Relaxed structures: P-4m2 AlInAs2(100) [zincblende (110)] on C2/m As2Te3(201)

6 cells of AlInAs2(100) on 3 of As2Te3(201), with [001] along [010]; the film is strained by +3.7% and +2.3% in the plane and −1.7% along its normal. The learned potential PET-MAD placed the film on the substrate, for up to three pairs of terminations. DFT then relaxed up to 6 Å on each side of the interface, with the rest of the substrate held and the rest of the film rigid, and the same atoms of each slab alone.

The strained slab of P-4m2 AlInAs2(100) [zincblende (110)] alone (36 Al, 72 As and 36 In atoms), relaxed in r2SCAN+rVV10:
144
Lattice="-12.0649 0 0 -6.0325 -12.8839 0 0 0 35.84" pbc="T T F"
As -13.113 -9.237 6.512
As -7.081 -9.239 6.513
As -13.114 -4.943 6.513
As -7.081 -4.943 6.513
As -7.081 -0.648 6.513
As -1.048 -0.649 6.513
Al -14.169 -11.384 7.245
Al -8.137 -11.386 7.245
Al -14.169 -7.09 7.245
Al -8.136 -7.091 7.245
Al -8.136 -2.795 7.245
Al -2.104 -2.796 7.245
In -11.577 -9.238 8.686
In -5.545 -9.239 8.686
In -11.577 -4.944 8.687
In -5.545 -4.944 8.687
In -11.577 -0.649 8.686
In -5.545 -0.649 8.687
As -16.028 -11.386 8.834
As -9.995 -11.386 8.833
As -9.995 -7.091 8.834
As -3.963 -7.091 8.834
As -9.995 -2.797 8.834
As -3.963 -2.796 8.833
As -13.207 -9.241 10.808
As -7.174 -9.242 10.808
As -13.207 -4.947 10.808
As -7.175 -4.947 10.808
As -7.175 -0.652 10.808
As -1.142 -0.653 10.808
Al -14.567 -11.389 10.86
Al -8.535 -11.389 10.86
Al -14.567 -7.094 10.86
Al -8.535 -7.094 10.86
Al -8.535 -2.8 10.86
Al -2.503 -2.8 10.86
As -15.996 -11.39 12.875
As -9.963 -11.39 12.875
In -11.553 -9.247 12.874
In -5.521 -9.247 12.874
As -9.963 -7.096 12.875
As -3.931 -7.096 12.875
In -11.553 -4.953 12.874
In -5.521 -4.953 12.874
As -9.963 -2.801 12.875
As -3.931 -2.801 12.875
In -11.553 -0.658 12.874
In -5.521 -0.658 12.874
Al -14.574 -11.395 14.911
Al -8.542 -11.395 14.911
As -13.232 -9.251 14.91
As -7.199 -9.251 14.91
Al -14.574 -7.1 14.911
Al -8.542 -7.1 14.911
As -13.232 -4.956 14.91
As -7.199 -4.956 14.91
Al -8.542 -2.805 14.911
Al -2.509 -2.805 14.911
As -7.199 -0.661 14.91
As -1.167 -0.661 14.91
As -15.996 -11.39 16.946
As -9.963 -11.39 16.946
In -11.553 -9.247 16.945
In -5.521 -9.247 16.945
As -9.963 -7.096 16.946
As -3.931 -7.096 16.946
In -11.553 -4.953 16.945
In -5.521 -4.953 16.945
As -9.963 -2.801 16.946
As -3.931 -2.801 16.946
In -11.553 -0.658 16.945
In -5.521 -0.658 16.945
Al -14.574 -11.395 18.982
Al -8.542 -11.395 18.982
As -13.232 -9.251 18.981
As -7.199 -9.251 18.981
Al -14.574 -7.1 18.982
Al -8.542 -7.1 18.982
As -13.232 -4.956 18.981
As -7.199 -4.956 18.981
Al -8.542 -2.805 18.982
Al -2.509 -2.805 18.982
As -7.199 -0.661 18.981
As -1.167 -0.661 18.981
As -15.996 -11.39 21.017
As -9.963 -11.39 21.017
In -11.553 -9.247 21.016
In -5.521 -9.247 21.016
As -9.963 -7.096 21.017
As -3.931 -7.096 21.017
In -11.553 -4.953 21.016
In -5.521 -4.953 21.016
As -9.963 -2.801 21.017
As -3.931 -2.801 21.017
In -11.553 -0.658 21.016
In -5.521 -0.658 21.016
Al -14.574 -11.395 23.053
Al -8.542 -11.395 23.053
As -13.232 -9.251 23.052
As -7.199 -9.251 23.052
Al -14.574 -7.1 23.053
Al -8.542 -7.1 23.053
As -13.232 -4.956 23.052
As -7.199 -4.956 23.052
Al -8.542 -2.805 23.053
Al -2.509 -2.805 23.053
As -7.199 -0.661 23.052
As -1.167 -0.661 23.052
As -15.963 -11.392 25.096
As -9.93 -11.392 25.096
In -11.539 -9.246 25.063
In -5.506 -9.246 25.063
As -9.93 -7.098 25.096
As -3.898 -7.098 25.096
In -11.539 -4.951 25.063
In -5.506 -4.951 25.063
As -9.93 -2.803 25.096
As -3.898 -2.803 25.096
In -11.539 -0.656 25.063
In -5.506 -0.656 25.063
As -13.23 -9.242 27.144
As -7.197 -9.242 27.144
As -13.23 -4.947 27.144
As -7.197 -4.947 27.144
As -7.197 -0.652 27.144
As -1.165 -0.652 27.144
Al -14.562 -11.389 27.181
Al -8.53 -11.389 27.181
Al -14.562 -7.094 27.181
Al -8.53 -7.094 27.181
Al -8.53 -2.8 27.181
Al -2.497 -2.8 27.181
In -11.113 -9.241 28.668
In -5.08 -9.241 28.668
In -11.113 -4.946 28.668
In -5.08 -4.946 28.668
In -11.113 -0.651 28.668
In -5.08 -0.651 28.668
As -15.804 -11.389 29.303
As -9.771 -11.389 29.303
As -9.771 -7.094 29.303
As -3.739 -7.094 29.303
As -9.771 -2.8 29.303
As -3.739 -2.8 29.303

The interface (36 Al, 120 As, 36 In and 72 Te atoms), relaxed in r2SCAN+rVV10:
264
Lattice="-12.0649 0 0 -6.0325 -12.8839 0 0 0 60.48" pbc="T T F"
Te -14.069 -12.171 7.057
Te -10.047 -12.171 7.057
Te -6.025 -12.171 7.057
Te -16.081 -8.785 7.615
Te -12.059 -8.785 7.615
Te -8.037 -8.785 7.615
Te -14.081 -5.152 8.315
Te -10.06 -5.152 8.315
Te -6.038 -5.152 8.315
As -12.053 -1.547 8.36
As -8.032 -1.547 8.36
As -4.01 -1.547 8.36
As -16.088 -11.185 8.9
As -12.067 -11.185 8.9
As -8.045 -11.185 8.9
As -14.078 -8.048 9.495
As -10.057 -8.048 9.495
As -6.035 -8.048 9.495
As -12.061 -4.759 10.097
As -8.04 -4.759 10.097
As -4.018 -4.759 10.097
Te -10.043 -1.137 10.103
Te -6.021 -1.137 10.103
Te -2 -1.137 10.103
Te -14.07 -10.426 10.79
Te -10.048 -10.426 10.79
Te -6.026 -10.426 10.79
Te -12.059 -7.056 11.384
Te -8.038 -7.056 11.384
Te -4.016 -7.056 11.384
Te -10.054 -3.829 12.703
Te -6.032 -3.829 12.703
Te -2.011 -3.829 12.703
Te -12.065 -0.462 13.346
Te -8.043 -0.462 13.346
Te -4.022 -0.462 13.346
As -14.076 -6.161 13.942
As -10.054 -6.161 13.942
As -6.032 -6.161 13.942
Te -16.087 -9.829 14.087
Te -12.065 -9.829 14.087
Te -8.043 -9.829 14.087
As -12.065 -2.903 14.624
As -8.043 -2.903 14.624
As -4.022 -2.903 14.624
As -16.087 -12.614 15.196
As -12.065 -12.614 15.196
As -8.043 -12.614 15.196
Te -12.065 -5.688 15.733
Te -8.043 -5.688 15.733
Te -4.022 -5.688 15.733
As -14.076 -9.356 15.878
As -10.054 -9.356 15.878
As -6.032 -9.356 15.878
Te -10.054 -2.171 16.474
Te -6.032 -2.171 16.474
Te -2.011 -2.171 16.474
Te -14.076 -11.688 17.117
Te -10.054 -11.688 17.117
Te -6.032 -11.688 17.117
Te -12.065 -8.456 18.384
Te -8.043 -8.456 18.384
Te -4.022 -8.456 18.384
Te -14.076 -5.089 19.027
Te -10.054 -5.089 19.027
Te -6.032 -5.089 19.027
As -16.087 -10.788 19.623
As -12.065 -10.788 19.623
As -8.043 -10.788 19.623
Te -12.065 -1.572 19.768
Te -8.043 -1.572 19.768
Te -4.022 -1.572 19.768
As -14.076 -7.53 20.305
As -10.054 -7.53 20.305
As -6.032 -7.53 20.305
As -12.065 -4.357 20.877
As -8.043 -4.357 20.877
As -4.022 -4.357 20.877
Te -14.076 -10.315 21.414
Te -10.054 -10.315 21.414
Te -6.032 -10.315 21.414
As -10.054 -1.099 21.559
As -6.032 -1.099 21.559
As -2.011 -1.099 21.559
Te -12.065 -6.798 22.155
Te -8.043 -6.798 22.155
Te -4.022 -6.798 22.155
Te -10.054 -3.431 22.797
Te -6.032 -3.431 22.797
Te -2.011 -3.431 22.797
Te -8.07 -0.256 24.105
Te -12.086 -0.175 24.126
Te -3.996 -0.226 24.125
Te -16.069 -9.765 24.699
Te -12.05 -9.724 24.72
Te -8.128 -9.738 24.73
Te -6.052 -6.281 25.175
As -12.08 -2.528 25.341
Te -14.006 -6.19 25.36
Te -10.089 -6.241 25.37
As -8.052 -2.545 25.404
As -4.024 -2.536 25.402
As -12.093 -12.174 26.026
As -8.062 -12.171 25.989
As -16.11 -12.167 26.073
As -14.093 -9.077 26.439
As -6.104 -8.96 26.592
As -10.059 -8.968 26.694
As -4.089 -5.646 26.925
As -7.984 -5.649 26.953
As -12.052 -5.704 27.17
Te -10.099 -2.07 27.155
Te -1.995 -2.09 27.15
Te -6.034 -2.041 27.187
Te -14.059 -11.423 27.836
Te -10.124 -11.44 27.869
Te -6.017 -11.36 27.943
Te -4.102 -7.872 28.269
Te -7.972 -7.889 28.397
Te -12.096 -7.922 28.558
As -8.911 -5.27 30.63
As -8.858 -0.978 30.637
As -2.741 -5.253 30.678
As -2.784 -1.016 30.664
As -14.855 -9.601 30.83
As -8.917 -9.578 30.841
In -10.421 -7.401 31.049
In -10.235 -11.786 31.211
In -16.305 -11.727 31.196
In -4.162 -7.389 31.24
In -10.217 -3.114 31.253
In -4.149 -3.15 31.263
As -12.286 -11.751 32.83
As -6.273 -11.728 32.83
As -6.259 -7.409 32.803
Al -13.624 -5.273 32.827
Al -7.645 -5.29 32.756
As -12.285 -3.123 32.836
As -6.275 -3.145 32.778
Al -7.619 -0.989 32.781
Al -1.577 -0.992 32.815
Al -13.612 -9.596 32.906
Al -7.586 -9.561 32.87
As -12.302 -7.427 32.873
In -16.627 -11.739 34.887
In -10.586 -11.74 34.891
As -15.052 -9.578 34.925
As -9.005 -9.576 34.912
In -10.585 -7.42 34.891
In -4.573 -7.415 34.881
As -8.986 -5.28 34.873
As -2.97 -5.273 34.889
In -10.585 -3.136 34.897
In -4.586 -3.14 34.874
As -8.987 -0.993 34.878
As -2.968 -1.002 34.889
As -12.274 -11.729 36.924
As -6.242 -11.729 36.924
Al -13.617 -9.578 36.925
Al -7.584 -9.578 36.925
As -12.274 -7.434 36.924
As -6.242 -7.434 36.924
Al -13.616 -5.284 36.925
Al -7.584 -5.284 36.925
As -12.274 -3.139 36.924
As -6.242 -3.139 36.924
Al -7.584 -0.989 36.925
Al -1.552 -0.989 36.925
In -16.628 -11.725 38.959
In -10.595 -11.725 38.959
As -15.038 -9.574 38.96
As -9.005 -9.574 38.96
In -10.595 -7.431 38.959
In -4.563 -7.431 38.959
As -9.005 -5.279 38.96
As -2.973 -5.279 38.96
In -10.595 -3.136 38.959
In -4.563 -3.136 38.959
As -9.005 -0.985 38.96
As -2.973 -0.985 38.96
As -12.274 -11.729 40.995
As -6.242 -11.729 40.995
Al -13.617 -9.578 40.995
Al -7.584 -9.578 40.995
As -12.274 -7.434 40.995
As -6.242 -7.434 40.995
Al -13.616 -5.284 40.995
Al -7.584 -5.284 40.995
As -12.274 -3.139 40.995
As -6.242 -3.139 40.995
Al -7.584 -0.989 40.995
Al -1.552 -0.989 40.995
In -16.628 -11.725 43.03
In -10.595 -11.725 43.03
As -15.038 -9.574 43.031
As -9.005 -9.574 43.031
In -10.595 -7.431 43.03
In -4.563 -7.431 43.03
As -9.005 -5.279 43.031
As -2.973 -5.279 43.031
In -10.595 -3.136 43.03
In -4.563 -3.136 43.03
As -9.005 -0.985 43.031
As -2.973 -0.985 43.031
As -12.274 -11.729 45.065
As -6.242 -11.729 45.065
Al -13.617 -9.578 45.066
Al -7.584 -9.578 45.066
As -12.274 -7.434 45.065
As -6.242 -7.434 45.065
Al -13.616 -5.284 45.066
Al -7.584 -5.284 45.066
As -12.274 -3.139 45.065
As -6.242 -3.139 45.065
Al -7.584 -0.989 45.066
Al -1.552 -0.989 45.066
In -16.628 -11.725 47.101
In -10.595 -11.725 47.101
As -15.038 -9.574 47.102
As -9.005 -9.574 47.102
In -10.595 -7.431 47.101
In -4.563 -7.431 47.101
As -9.005 -5.279 47.102
As -2.973 -5.279 47.102
In -10.595 -3.136 47.101
In -4.563 -3.136 47.101
As -9.005 -0.985 47.102
As -2.973 -0.985 47.102
Al -13.603 -9.568 49.115
Al -7.57 -9.568 49.115
Al -13.603 -5.273 49.115
Al -7.57 -5.273 49.115
Al -7.57 -0.979 49.115
Al -1.538 -0.979 49.115
As -12.252 -11.715 49.159
As -6.219 -11.715 49.159
As -12.252 -7.421 49.159
As -6.219 -7.421 49.159
As -12.252 -3.126 49.159
As -6.219 -3.126 49.159
As -15.066 -9.565 51.13
As -9.034 -9.565 51.13
As -9.034 -5.27 51.13
As -3.002 -5.27 51.13
As -9.034 -0.975 51.13
As -3.001 -0.975 51.13
In -16.65 -11.713 51.276
In -10.618 -11.713 51.276
In -10.618 -7.418 51.276
In -4.585 -7.418 51.276
In -10.618 -3.124 51.276
In -4.585 -3.124 51.276
Al -13.233 -9.562 52.732
Al -7.2 -9.562 52.732
Al -13.233 -5.268 52.732
Al -7.2 -5.268 52.732
Al -7.2 -0.973 52.732
Al -1.168 -0.973 52.732
As -12.168 -11.71 53.437
As -6.136 -11.71 53.437
As -12.168 -7.415 53.437
As -6.136 -7.415 53.437
As -12.168 -3.12 53.437
As -6.136 -3.12 53.437

The strained slab of P-4m2 AlInAs2(100) [zincblende (110)] alone (36 Al, 72 As and 36 In atoms), relaxed in r2SCAN+rVV10:
144
Lattice="-12.0649 0 0 -6.0325 -12.8839 0 0 0 35.84" pbc="T T F"
As -14.865 -9.589 6.537
As -8.832 -9.589 6.537
As -8.832 -5.294 6.537
As -2.8 -5.294 6.537
As -8.832 -1 6.537
As -2.8 -0.999 6.537
In -16.202 -11.736 7.166
In -10.169 -11.736 7.166
In -10.169 -7.442 7.166
In -4.137 -7.442 7.166
In -10.169 -3.147 7.166
In -4.137 -3.147 7.166
As -12.287 -11.737 8.689
As -6.255 -11.737 8.689
Al -13.633 -9.59 8.664
Al -7.601 -9.59 8.664
As -12.287 -7.443 8.689
As -6.255 -7.443 8.689
Al -13.633 -5.295 8.664
Al -7.601 -5.295 8.664
As -12.288 -3.148 8.689
As -6.255 -3.148 8.689
Al -7.601 -1.001 8.664
Al -1.568 -1.001 8.664
As -15.025 -9.59 10.75
As -8.992 -9.59 10.75
As -8.992 -5.296 10.75
As -2.96 -5.296 10.75
As -8.992 -1.001 10.75
As -2.96 -1.001 10.75
In -16.627 -11.738 10.763
In -10.594 -11.738 10.763
In -10.594 -7.443 10.763
In -4.562 -7.444 10.763
In -10.594 -3.149 10.763
In -4.562 -3.149 10.763
As -12.281 -11.742 12.789
As -6.249 -11.742 12.789
Al -13.624 -9.592 12.79
Al -7.591 -9.592 12.79
As -12.281 -7.448 12.789
As -6.249 -7.448 12.789
Al -13.624 -5.297 12.79
Al -7.591 -5.297 12.79
As -12.281 -3.153 12.789
As -6.249 -3.153 12.789
Al -7.591 -1.002 12.79
Al -1.559 -1.002 12.79
In -16.635 -11.739 14.825
In -10.603 -11.739 14.825
As -15.046 -9.588 14.826
As -9.013 -9.588 14.826
In -10.603 -7.444 14.825
In -4.57 -7.444 14.825
As -9.013 -5.293 14.826
As -2.981 -5.293 14.826
In -10.603 -3.15 14.825
In -4.57 -3.15 14.825
As -9.013 -0.998 14.826
As -2.981 -0.998 14.826
As -12.281 -11.742 16.86
As -6.249 -11.742 16.86
Al -13.624 -9.592 16.861
Al -7.591 -9.592 16.861
As -12.281 -7.448 16.86
As -6.249 -7.448 16.86
Al -13.624 -5.297 16.861
Al -7.591 -5.297 16.861
As -12.281 -3.153 16.86
As -6.249 -3.153 16.86
Al -7.591 -1.002 16.861
Al -1.559 -1.002 16.861
In -16.635 -11.739 18.896
In -10.603 -11.739 18.896
As -15.046 -9.588 18.896
As -9.013 -9.588 18.896
In -10.603 -7.444 18.896
In -4.57 -7.444 18.896
As -9.013 -5.293 18.896
As -2.981 -5.293 18.896
In -10.603 -3.15 18.896
In -4.57 -3.15 18.896
As -9.013 -0.998 18.896
As -2.981 -0.998 18.896
As -12.281 -11.742 20.931
As -6.249 -11.742 20.931
Al -13.624 -9.592 20.932
Al -7.591 -9.592 20.932
As -12.281 -7.448 20.931
As -6.249 -7.448 20.931
Al -13.624 -5.297 20.932
Al -7.591 -5.297 20.932
As -12.281 -3.153 20.931
As -6.249 -3.153 20.931
Al -7.591 -1.002 20.932
Al -1.559 -1.002 20.932
In -16.635 -11.739 22.967
In -10.603 -11.739 22.967
As -15.046 -9.588 22.968
As -9.013 -9.588 22.968
In -10.603 -7.444 22.967
In -4.57 -7.444 22.967
As -9.013 -5.293 22.968
As -2.981 -5.293 22.968
In -10.603 -3.15 22.967
In -4.57 -3.15 22.967
As -9.013 -0.998 22.968
As -2.981 -0.998 22.968
As -12.259 -11.729 25.025
As -6.226 -11.729 25.025
Al -13.61 -9.581 24.981
Al -7.578 -9.581 24.981
As -12.259 -7.434 25.025
As -6.226 -7.434 25.025
Al -13.61 -5.287 24.981
Al -7.578 -5.287 24.981
As -12.259 -3.14 25.025
As -6.227 -3.14 25.025
Al -7.578 -0.992 24.981
Al -1.545 -0.992 24.981
As -15.074 -9.578 26.996
As -9.041 -9.578 26.996
As -9.041 -5.284 26.996
As -3.009 -5.284 26.996
As -9.041 -0.989 26.996
As -3.009 -0.989 26.996
In -16.658 -11.726 27.142
In -10.625 -11.726 27.142
In -10.625 -7.432 27.142
In -4.593 -7.432 27.142
In -10.625 -3.137 27.142
In -4.593 -3.137 27.142
Al -13.24 -9.576 28.598
Al -7.208 -9.576 28.598
Al -13.24 -5.282 28.598
Al -7.208 -5.282 28.598
Al -7.208 -0.987 28.598
Al -1.175 -0.987 28.598
As -12.176 -11.723 29.303
As -6.143 -11.723 29.303
As -12.176 -7.429 29.303
As -6.143 -7.429 29.303
As -12.176 -3.134 29.303
As -6.143 -3.134 29.303
